Relaxed structures from a DFT study of SiCl4 adsorbed on 4H-SiC(000-1), with one H on each top C atom

They can include metastable forms and reference structures, such as a clean host or a free molecule. Learned potentials proposed many of the starting structures, and made any amorphous part.

A slab (C48Cl4H24Si49), relaxed in r2SCAN+rVV10 with the first 36 atoms held:
125
Lattice="10.6518 0 0 -5.3259 9.2248 0 0 0 32" pbc="T T F"
H 0 0 5
H 5.326 0 5
H 2.663 1.537 5
H 7.989 1.537 5
H 0 3.075 5
H 5.326 3.075 5
H -2.663 4.612 5
H 2.663 4.612 5
H 0 6.15 5
H 5.326 6.15 5
H -2.663 7.687 5
H 2.663 7.687 5
Si 0 0 6.491
Si 5.326 0 6.491
Si 2.663 1.537 6.491
Si 7.989 1.537 6.491
Si 0 3.075 6.491
Si 5.326 3.075 6.491
Si -2.663 4.612 6.491
Si 2.663 4.612 6.491
Si 0 6.15 6.491
Si 5.326 6.15 6.491
Si -2.663 7.687 6.491
Si 2.663 7.687 6.491
C 3.551 0 7.114
C 8.877 0 7.114
C 0.888 1.537 7.114
C 6.213 1.537 7.114
C -1.775 3.075 7.114
C 3.551 3.075 7.114
C 0.888 4.612 7.114
C 6.213 4.612 7.114
C -1.775 6.15 7.114
C 3.551 6.15 7.114
C -4.438 7.687 7.114
C 0.888 7.687 7.114
Si 3.551 0 9.005
Si 8.877 0 9.005
Si 0.888 1.537 9.005
Si 6.214 1.537 9.005
Si -1.775 3.075 9.005
Si 3.551 3.075 9.005
Si 0.888 4.612 9.005
Si 6.214 4.612 9.005
Si -1.775 6.15 9.005
Si 3.551 6.15 9.005
Si -4.438 7.687 9.005
Si 0.888 7.687 9.005
C 0 0 9.64
C 5.326 0 9.639
C 2.663 1.537 9.639
C 7.989 1.537 9.639
C 0 3.075 9.639
C 5.326 3.075 9.639
C -2.663 4.612 9.639
C 2.663 4.612 9.639
C 0 6.15 9.639
C 5.326 6.15 9.64
C -2.663 7.687 9.64
C 2.663 7.687 9.639
Si 0 0 11.523
Si 5.326 0 11.522
Si 2.663 1.537 11.523
Si 7.989 1.537 11.522
Si 0 3.075 11.522
Si 5.326 3.075 11.522
Si -2.663 4.612 11.523
Si 2.663 4.612 11.522
Si 0 6.15 11.522
Si 5.326 6.15 11.523
Si -2.663 7.687 11.523
Si 2.663 7.687 11.523
C 1.776 0 12.154
C 7.101 0 12.153
C -0.888 1.538 12.152
C 4.439 1.537 12.153
C 1.775 3.075 12.153
C 7.101 3.075 12.153
C -0.887 4.612 12.153
C 4.438 4.612 12.152
C -3.55 6.15 12.154
C 1.775 6.149 12.153
C -0.887 7.687 12.152
C 4.438 7.687 12.154
Si 1.776 0 14.045
Si 7.101 0 14.043
Si -0.887 1.537 14.043
Si 4.439 1.538 14.043
Si 1.775 3.075 14.043
Si 7.101 3.074 14.043
Si -0.887 4.612 14.044
Si 4.438 4.612 14.043
Si -3.55 6.15 14.046
Si 1.775 6.149 14.043
Si -0.888 7.687 14.043
Si 4.438 7.687 14.046
C 0 0 14.64
C 5.326 0 14.641
C 2.664 1.539 14.639
C 7.989 1.537 14.641
C 0 3.074 14.641
C 5.326 3.075 14.64
C -2.662 4.611 14.639
C 2.663 4.612 14.641
C 0 6.15 14.641
C 5.326 6.149 14.64
C -2.662 7.687 14.639
C 2.662 7.687 14.639
H -0.004 0.006 15.74
H 5.324 -0.001 15.742
H 2.667 1.543 15.739
H 7.99 1.536 15.742
H 0.001 3.073 15.742
H 5.326 3.076 15.742
H -2.66 4.607 15.74
H 2.664 4.613 15.742
H 5.322 6.143 15.74
H -0.001 6.15 15.742
H -2.655 7.688 15.74
H 2.657 7.687 15.74
Cl 1.848 0.146 18.221
Cl -3.47 6.069 18.23
Cl 4.318 7.713 18.232
Si -4.426 7.72 18.902
Cl -4.42 7.726 20.924

A slab (C48Cl4H24Si49), relaxed in r2SCAN+rVV10 with the first 36 atoms held:
125
Lattice="10.6518 0 0 -5.3259 9.2248 0 0 0 32" pbc="T T F"
H 0 0 5
H 5.326 0 5
H 2.663 1.537 5
H 7.989 1.537 5
H 0 3.075 5
H 5.326 3.075 5
H -2.663 4.612 5
H 2.663 4.612 5
H 0 6.15 5
H 5.326 6.15 5
H -2.663 7.687 5
H 2.663 7.687 5
Si 0 0 6.491
Si 5.326 0 6.491
Si 2.663 1.537 6.491
Si 7.989 1.537 6.491
Si 0 3.075 6.491
Si 5.326 3.075 6.491
Si -2.663 4.612 6.491
Si 2.663 4.612 6.491
Si 0 6.15 6.491
Si 5.326 6.15 6.491
Si -2.663 7.687 6.491
Si 2.663 7.687 6.491
C 3.551 0 7.114
C 8.877 0 7.114
C 0.888 1.537 7.114
C 6.213 1.537 7.114
C -1.775 3.075 7.114
C 3.551 3.075 7.114
C 0.888 4.612 7.114
C 6.213 4.612 7.114
C -1.775 6.15 7.114
C 3.551 6.15 7.114
C -4.438 7.687 7.114
C 0.888 7.687 7.114
Si 3.551 0 9.005
Si 8.877 0 9.005
Si 0.888 1.538 9.005
Si 6.214 1.538 9.005
Si -1.775 3.075 9.005
Si 3.551 3.075 9.005
Si 0.888 4.612 9.005
Si 6.214 4.612 9.005
Si -1.775 6.15 9.005
Si 3.551 6.15 9.005
Si -4.438 7.687 9.005
Si 0.888 7.687 9.005
C 0 0 9.639
C 5.326 0 9.639
C 2.663 1.538 9.639
C 7.989 1.538 9.639
C 0 3.075 9.639
C 5.326 3.075 9.639
C -2.663 4.612 9.639
C 2.663 4.612 9.639
C 0 6.15 9.639
C 5.326 6.15 9.639
C -2.663 7.688 9.639
C 2.663 7.688 9.639
Si 0 0 11.522
Si 5.326 0 11.522
Si 2.663 1.538 11.522
Si 7.989 1.538 11.522
Si 0 3.075 11.522
Si 5.326 3.075 11.522
Si -2.663 4.613 11.522
Si 2.663 4.613 11.522
Si 0 6.15 11.522
Si 5.326 6.15 11.522
Si -2.663 7.688 11.521
Si 2.663 7.688 11.522
C 1.775 0.001 12.151
C 7.101 0 12.152
C -0.888 1.538 12.152
C 4.438 1.538 12.153
C 1.776 3.075 12.152
C 7.101 3.075 12.152
C -0.887 4.613 12.153
C 4.439 4.613 12.152
C -3.551 6.15 12.152
C 1.776 6.15 12.152
C -0.888 7.688 12.152
C 4.438 7.688 12.153
Si 1.775 0.002 14.041
Si 7.101 0 14.043
Si -0.888 1.538 14.043
Si 4.438 1.538 14.044
Si 1.775 3.075 14.042
Si 7.101 3.075 14.043
Si -0.887 4.613 14.044
Si 4.44 4.613 14.042
Si -3.55 6.151 14.042
Si 1.776 6.15 14.042
Si -0.888 7.688 14.042
Si 4.438 7.688 14.044
C 0 0.001 14.64
C 5.326 0 14.64
C 2.663 1.538 14.64
C 7.989 1.537 14.638
C 0.001 3.075 14.639
C 5.327 3.076 14.64
C -2.664 4.613 14.638
C 2.664 4.613 14.637
C 0.001 6.151 14.637
C 5.327 6.15 14.64
C -2.664 7.689 14.636
C 2.663 7.688 14.64
H 0.001 0.003 15.742
H 2.66 1.538 15.742
H 7.987 1.534 15.739
H 0.004 3.07 15.739
H 5.328 3.077 15.742
H 2.668 4.612 15.738
H 7.981 4.614 15.738
H 5.328 6.149 15.742
H 0.004 6.157 15.737
H -2.666 7.693 15.736
H 2.661 7.687 15.742
H 0 9.222 15.742
Cl 8.804 3.045 18.225
Cl 1.026 4.672 18.216
Cl -1.819 6.347 18.197
Si -0.881 4.694 18.887
Cl -0.885 4.713 20.908

A slab (C48Cl4H24Si49), relaxed in r2SCAN+rVV10 with the first 36 atoms held:
125
Lattice="10.6518 0 0 -5.3259 9.2248 0 0 0 32" pbc="T T F"
H 0 0 5
H 5.326 0 5
H 2.663 1.537 5
H 7.989 1.537 5
H 0 3.075 5
H 5.326 3.075 5
H -2.663 4.612 5
H 2.663 4.612 5
H 0 6.15 5
H 5.326 6.15 5
H -2.663 7.687 5
H 2.663 7.687 5
Si 0 0 6.491
Si 5.326 0 6.491
Si 2.663 1.537 6.491
Si 7.989 1.537 6.491
Si 0 3.075 6.491
Si 5.326 3.075 6.491
Si -2.663 4.612 6.491
Si 2.663 4.612 6.491
Si 0 6.15 6.491
Si 5.326 6.15 6.491
Si -2.663 7.687 6.491
Si 2.663 7.687 6.491
C 3.551 0 7.114
C 8.877 0 7.114
C 0.888 1.537 7.114
C 6.213 1.537 7.114
C -1.775 3.075 7.114
C 3.551 3.075 7.114
C 0.888 4.612 7.114
C 6.213 4.612 7.114
C -1.775 6.15 7.114
C 3.551 6.15 7.114
C -4.438 7.687 7.114
C 0.888 7.687 7.114
Si 3.551 -0.001 9.005
Si 8.877 0 9.005
Si 0.888 1.537 9.005
Si 6.214 1.537 9.005
Si -1.775 3.075 9.005
Si 3.551 3.075 9.005
Si 0.888 4.612 9.005
Si 6.214 4.612 9.005
Si -1.775 6.149 9.005
Si 3.551 6.149 9.005
Si -4.437 7.687 9.005
Si 0.888 7.687 9.005
C 0.001 -0.001 9.639
C 5.327 -0.001 9.639
C 2.664 1.537 9.639
C 7.99 1.537 9.639
C 0.001 3.074 9.639
C 5.327 3.074 9.639
C -2.662 4.612 9.639
C 2.664 4.612 9.639
C 0.001 6.149 9.64
C 5.327 6.149 9.639
C -2.662 7.687 9.64
C 2.664 7.687 9.639
Si 0.001 -0.001 11.523
Si 5.327 -0.001 11.523
Si 2.664 1.536 11.522
Si 7.99 1.537 11.522
Si 0.001 3.074 11.522
Si 5.327 3.074 11.523
Si -2.662 4.612 11.523
Si 2.664 4.612 11.522
Si 0.001 6.149 11.523
Si 5.327 6.149 11.523
Si -2.662 7.687 11.523
Si 2.664 7.687 11.522
C 1.777 -0.001 12.153
C 7.103 -0.001 12.152
C -0.887 1.536 12.152
C 4.439 1.537 12.153
C 1.777 3.074 12.151
C 7.103 3.074 12.153
C -0.886 4.611 12.153
C 4.44 4.612 12.153
C -3.549 6.149 12.153
C 1.777 6.149 12.153
C -0.886 7.687 12.154
C 4.44 7.686 12.153
Si 7.103 -0.001 14.042
Si -0.886 1.536 14.043
Si 4.44 1.537 14.043
Si 1.777 3.073 14.041
Si 7.103 3.074 14.045
Si -0.886 4.611 14.044
Si 4.44 4.611 14.044
Si -3.549 6.149 14.044
Si 1.778 6.149 14.044
Si -0.886 7.687 14.045
Si 4.44 7.687 14.044
Si -3.549 9.224 14.045
C 5.329 0 14.639
C 2.665 1.537 14.64
C 7.991 1.536 14.64
C 0.003 3.073 14.638
C 5.328 3.074 14.641
C -2.661 4.612 14.642
C 2.664 4.61 14.638
C 0.002 6.149 14.638
C 5.327 6.149 14.641
C -2.661 7.686 14.642
C 2.664 7.688 14.639
C -5.324 9.224 14.641
H 0.001 0 15.742
H 5.333 0.002 15.74
H 2.664 1.54 15.742
H 7.991 1.534 15.742
H 0.009 3.07 15.738
H 5.327 3.074 15.742
H -2.661 4.614 15.743
H 2.662 4.603 15.738
H 0.001 6.149 15.738
H 5.327 6.149 15.743
H -2.662 7.684 15.743
H 2.662 7.692 15.74
Cl -0.651 4.432 18.275
Cl 2.208 6.087 18.254
Cl -0.654 7.734 18.296
Si 0.309 6.08 18.948
Cl 0.337 6.064 20.969
